Relaxed structures: P-3m1 TiSe2(0001) on R-3c Al2O3(0001)

7 cells of TiSe2(0001) on 4 of Al2O3(0001), with [1-540] along [1-210]; the film is strained by +1.2% and +1.2% in the plane and −0.5% along its normal. The learned potential PET-MAD placed the film on the substrate, for up to three pairs of terminations. DFT then relaxed up to 6 Å on each side of the interface, with the rest of the substrate held and the rest of the film rigid, and the same atoms of each slab alone.

The interface (64 Al, 96 O, 28 Se and 14 Ti atoms), relaxed in r2SCAN+rVV10:
202
Lattice="9.4981 0 0 -4.7491 8.2256 0 0 0 40.32" pbc="T T F"
Al 0.001 2.742 6.543
Al 4.75 2.742 6.543
Al -2.374 6.855 6.543
Al 2.375 6.855 6.543
O 3.249 0.062 6.736
O 7.998 0.062 6.736
O 0.804 1.268 6.736
O 5.553 1.268 6.736
O 3.071 2.781 6.735
O 7.82 2.781 6.735
O 0.875 4.175 6.736
O 5.624 4.175 6.736
O -1.571 5.381 6.736
O 3.178 5.381 6.736
O 0.697 6.894 6.735
O 5.446 6.894 6.735
Al 2.375 1.37 7.618
Al 7.124 1.37 7.618
Al 0 5.483 7.618
Al 4.749 5.483 7.618
Al 0 0 7.882
Al 4.749 0 7.882
Al -2.374 4.112 7.882
Al 2.375 4.112 7.882
O 1.637 0.089 8.883
O 6.386 0.089 8.883
O 3.853 1.371 8.883
O 8.602 1.371 8.883
O 1.634 2.649 8.882
O 6.383 2.649 8.882
O -0.737 4.202 8.883
O 4.012 4.202 8.883
O 1.478 5.484 8.883
O 6.227 5.484 8.883
O -0.74 6.762 8.882
O 4.009 6.762 8.882
Al 0 2.741 9.757
Al 4.749 2.741 9.757
Al -2.375 6.854 9.757
Al 2.375 6.854 9.757
Al 2.374 1.371 10.214
Al 7.123 1.371 10.214
Al 0 5.484 10.214
Al 4.749 5.484 10.214
O 0.727 1.482 11.06
O 5.476 1.482 11.06
O -1.454 2.742 11.06
O 3.295 2.742 11.06
O 0.727 4.001 11.06
O 5.476 4.001 11.06
O -1.647 5.595 11.06
O 3.102 5.595 11.06
O -3.829 6.855 11.06
O 0.92 6.855 11.06
O -1.647 8.114 11.06
O 3.102 8.114 11.06
Al 0 0 11.898
Al 4.749 0 11.898
Al -2.375 4.113 11.898
Al 2.375 4.113 11.898
Al 0 2.742 12.38
Al 4.749 2.742 12.38
Al -2.375 6.855 12.38
Al 2.374 6.855 12.38
O 1.454 0 13.218
O 6.203 0 13.218
O -0.727 1.26 13.218
O 4.022 1.26 13.218
O 1.647 2.853 13.218
O 6.396 2.853 13.218
O -0.92 4.113 13.218
O 3.829 4.113 13.218
O -3.102 5.372 13.218
O 1.647 5.372 13.218
O -0.727 6.966 13.218
O 4.022 6.966 13.218
Al 2.374 1.371 14.056
Al 7.124 1.371 14.056
Al 0 5.484 14.056
Al 4.749 5.484 14.056
Al 0 0 14.539
Al 4.749 0 14.539
Al -2.375 4.113 14.539
Al 2.375 4.113 14.539
O 3.102 0.111 15.377
O 7.851 0.111 15.377
O 0.92 1.371 15.377
O 5.669 1.371 15.377
O 3.102 2.631 15.377
O 7.851 2.631 15.377
O 0.727 4.224 15.377
O 5.476 4.224 15.377
O -1.454 5.484 15.377
O 3.295 5.484 15.377
O 0.727 6.743 15.377
O 5.476 6.743 15.377
Al 0 2.742 16.215
Al 4.749 2.742 16.215
Al -2.375 6.855 16.215
Al 2.374 6.855 16.215
Al 2.374 1.371 16.698
Al 7.124 1.371 16.698
Al 0 5.484 16.698
Al 4.749 5.484 16.698
O -0.727 1.482 17.536
O 4.022 1.482 17.536
O 1.454 2.742 17.536
O 6.203 2.742 17.536
O -0.727 4.001 17.536
O 4.022 4.001 17.536
O -3.102 5.595 17.536
O 1.647 5.595 17.536
O -0.92 6.855 17.536
O 3.829 6.855 17.536
O -3.102 8.114 17.536
O 1.647 8.114 17.536
Al 0 0 18.364
Al -2.354 4.111 18.393
Al 2.366 4.131 18.393
Al -0.012 8.209 18.393
Al 4.749 2.742 18.779
Al 0.002 2.74 18.856
Al -2.377 6.853 18.856
Al 2.375 6.858 18.856
O 8.02 0.013 19.689
O 0.751 1.272 19.689
O -1.64 2.845 19.702
O 0.913 4.117 19.719
O -1.64 5.376 19.718
O 3.106 5.383 19.703
O 5.476 6.939 19.688
O 0.727 6.958 19.719
O -1.466 8.223 19.703
O 5.469 1.332 19.772
O 3.169 2.823 19.773
O 5.611 4.07 19.771
Al 2.36 1.353 20.724
Al 7.147 1.368 20.724
Al 0 5.483 20.736
Al 4.742 5.505 20.723
Al 0 0 20.931
Al -2.345 4.119 21.012
Al 2.355 4.135 21.011
Al -0.01 8.197 21.011
Al 4.749 2.742 21.543
O 1.556 0.099 21.818
O 8.635 1.297 21.818
O 4.058 6.829 21.818
O 6.331 0.076 21.867
O 3.868 1.304 21.857
O 1.65 2.705 21.868
O 6.436 2.698 21.858
O -0.78 4.196 21.892
O 3.944 4.225 21.857
O 6.268 5.445 21.867
O 1.504 5.451 21.892
O -0.724 6.803 21.892
Al -0.015 2.709 22.226
Al -2.394 6.885 22.226
Al 2.411 6.857 22.223
Se 5.425 0.774 24.788
Se -0.635 2.006 24.786
Se 2.721 3.142 24.788
Se 6.123 4.302 24.788
Se 0.008 5.481 24.828
Se 3.341 6.661 24.787
Se -2.681 7.777 24.787
Ti 0.011 -0.001 26.269
Ti 3.422 1.197 26.26
Ti 6.766 2.353 26.256
Ti 0.74 3.569 26.342
Ti 4.093 4.671 26.26
Ti -2.009 5.809 26.341
Ti 1.307 7.068 26.341
Se 7.495 0.414 27.767
Se 1.372 1.541 27.768
Se 4.762 2.743 27.781
Se -1.343 3.887 27.822
Se 2.072 5.114 27.823
Se 5.411 6.279 27.767
Se -0.696 7.457 27.822
Se 5.44 0.786 30.825
Se -0.666 1.962 30.825
Se 2.726 3.137 30.825
Se 6.119 4.312 30.825
Se 0.013 5.487 30.825
Se 3.405 6.662 30.825
Se -2.701 7.837 30.825
Ti 3.402 1.165 32.33
Ti 6.795 2.34 32.33
Ti 0.688 3.515 32.33
Ti 4.081 4.69 32.33
Ti -2.025 5.865 32.33
Ti 1.367 7.04 32.33
Ti -4.739 8.215 32.33
Se 7.476 0.393 33.831
Se 1.37 1.569 33.831
Se 4.763 2.744 33.831
Se -1.343 3.919 33.831
Se 2.049 5.094 33.831
Se 5.441 6.269 33.831
Se -0.665 7.444 33.831

The strained slab of P-3m1 TiSe2(0001) alone (28 Se and 14 Ti atoms), relaxed in r2SCAN+rVV10:
42
Lattice="9.4981 0 0 -4.7491 8.2256 0 0 0 22.4" pbc="T T F"
Se 5.442 0.777 6.607
Se -0.664 1.952 6.607
Se 2.729 3.127 6.607
Se 6.12 4.302 6.607
Se 0.015 5.477 6.607
Se 3.407 6.652 6.607
Se -2.699 7.828 6.608
Ti 0.022 0.001 8.113
Ti 3.415 1.176 8.111
Ti 6.807 2.352 8.111
Ti 0.701 3.527 8.11
Ti 4.093 4.702 8.111
Ti -2.013 5.877 8.11
Ti 1.379 7.052 8.111
Se 7.481 0.389 9.612
Se 1.375 1.564 9.611
Se 4.767 2.739 9.611
Se -1.338 3.914 9.611
Se 2.054 5.089 9.611
Se 5.446 6.264 9.612
Se -0.66 7.439 9.611
Se 5.447 0.78 12.667
Se -0.659 1.955 12.667
Se 2.733 3.13 12.667
Se 6.125 4.305 12.667
Se 0.019 5.48 12.667
Se 3.411 6.655 12.667
Se -2.695 7.83 12.667
Ti 3.409 1.158 14.172
Ti 6.801 2.333 14.172
Ti 0.695 3.508 14.172
Ti 4.087 4.683 14.172
Ti -2.019 5.858 14.172
Ti 1.373 7.034 14.172
Ti -4.733 8.209 14.172
Se 7.483 0.387 15.672
Se 1.377 1.562 15.672
Se 4.769 2.737 15.672
Se -1.337 3.912 15.672
Se 2.055 5.087 15.672
Se 5.447 6.262 15.672
Se -0.659 7.437 15.672
